Relaxed surfaces of TiVC2 (R-3m)

Miller indices refer to the conventional cell with roughly a = 3.0 Å, c = 14.7 Å. A slab's termination, or an adsorbate's site, needn't be the most stable one. Unless it was free, the lattice is the bulk crystal's, which may come from another functional.

A (10-14) slab with OH added as an adsorbate (16 C, 1 H, 1 O, 8 Ti and 8 V atoms), relaxed in RPBE with the first 16 atoms held:
34
Lattice="6.0237 0 0 0 6.0361 0 0 0 21.1479" pbc="T T F"
C 0 3.093 6.073
C 3.012 3.093 6.073
C 0 6.01 6.091
C 3.012 6.01 6.091
Ti 1.506 1.524 6.186
Ti 4.518 1.524 6.186
V 1.506 4.554 6.283
V 4.518 4.554 6.283
C 1.506 4.571 8.211
C 4.518 4.571 8.211
V 0 0.042 8.301
V 3.012 0.042 8.301
C 1.506 1.49 8.259
C 4.518 1.49 8.259
Ti 0 3.006 8.293
Ti 3.012 3.006 8.293
C -0.001 0.045 10.402
C 3.011 0.035 10.391
V 1.487 1.474 10.354
V 4.536 1.474 10.354
C 0 2.987 10.43
C 3.011 2.992 10.421
Ti 1.49 4.567 10.372
Ti 4.533 4.567 10.372
V 3.011 3.011 12.35
V 6.023 2.981 12.366
Ti 3.01 0.002 12.463
C 1.51 1.552 12.535
C 4.512 1.552 12.536
C 1.519 4.438 12.577
C 4.502 4.437 12.575
Ti 0 6.006 12.866
O 6.022 6.022 14.727
H 0.064 5.261 15.321

A (10-14) slab with OH added as an adsorbate (16 C, 1 H, 1 O, 8 Ti and 8 V atoms), relaxed in RPBE with the first 16 atoms held:
34
Lattice="6.0237 0 0 0 6.0361 0 0 0 21.1479" pbc="T T F"
C 0 3.093 6.073
C 3.012 3.093 6.073
C 0 6.01 6.091
C 3.012 6.01 6.091
Ti 1.506 1.524 6.186
Ti 4.518 1.524 6.186
V 1.506 4.554 6.283
V 4.518 4.554 6.283
C 1.506 4.571 8.211
C 4.518 4.571 8.211
V 0 0.042 8.301
V 3.012 0.042 8.301
C 1.506 1.49 8.259
C 4.518 1.49 8.259
Ti 0 3.006 8.293
Ti 3.012 3.006 8.293
C 0 0.04 10.426
C 3.012 0.04 10.426
V 1.506 1.472 10.366
V 4.518 1.472 10.352
C 3.021 2.991 10.414
C 6.014 2.991 10.414
Ti 1.506 4.569 10.364
Ti 4.518 4.577 10.373
V 0.005 3.005 12.335
V 3.007 3.005 12.335
C 1.506 1.624 12.417
C 1.506 4.365 12.469
Ti 0.043 0 12.616
Ti 2.969 0 12.616
C 4.518 1.532 12.58
C 4.518 4.479 12.61
O 1.506 0.017 14.298
H 1.506 5.197 14.762

A (10-14) slab (16 C, 8 Ti and 8 V atoms), relaxed in RPBE with the first 16 atoms held:
32
Lattice="6.0237 0 0 0 6.0361 0 0 0 21.1479" pbc="T T F"
C 0 3.093 6.073
C 3.012 3.093 6.073
C 0 6.01 6.091
C 3.012 6.01 6.091
Ti 1.506 1.524 6.186
Ti 4.518 1.524 6.186
V 1.506 4.554 6.283
V 4.518 4.554 6.283
C 1.506 4.571 8.211
C 4.518 4.571 8.211
V 0 0.042 8.301
V 3.012 0.042 8.301
C 1.506 1.49 8.259
C 4.518 1.49 8.259
Ti 0 3.006 8.293
Ti 3.012 3.006 8.293
V 1.506 1.485 10.346
V 4.518 1.485 10.346
C 0 0.037 10.388
C 3.012 0.037 10.388
C 0 2.991 10.435
C 3.012 2.991 10.435
Ti 1.506 4.556 10.354
Ti 4.518 4.556 10.354
V 0 3.009 12.364
V 3.012 3.008 12.364
Ti 0 0.003 12.461
Ti 3.012 0.003 12.461
C 1.506 1.553 12.554
C 4.518 1.553 12.555
C 1.506 4.47 12.574
C 4.518 4.47 12.574
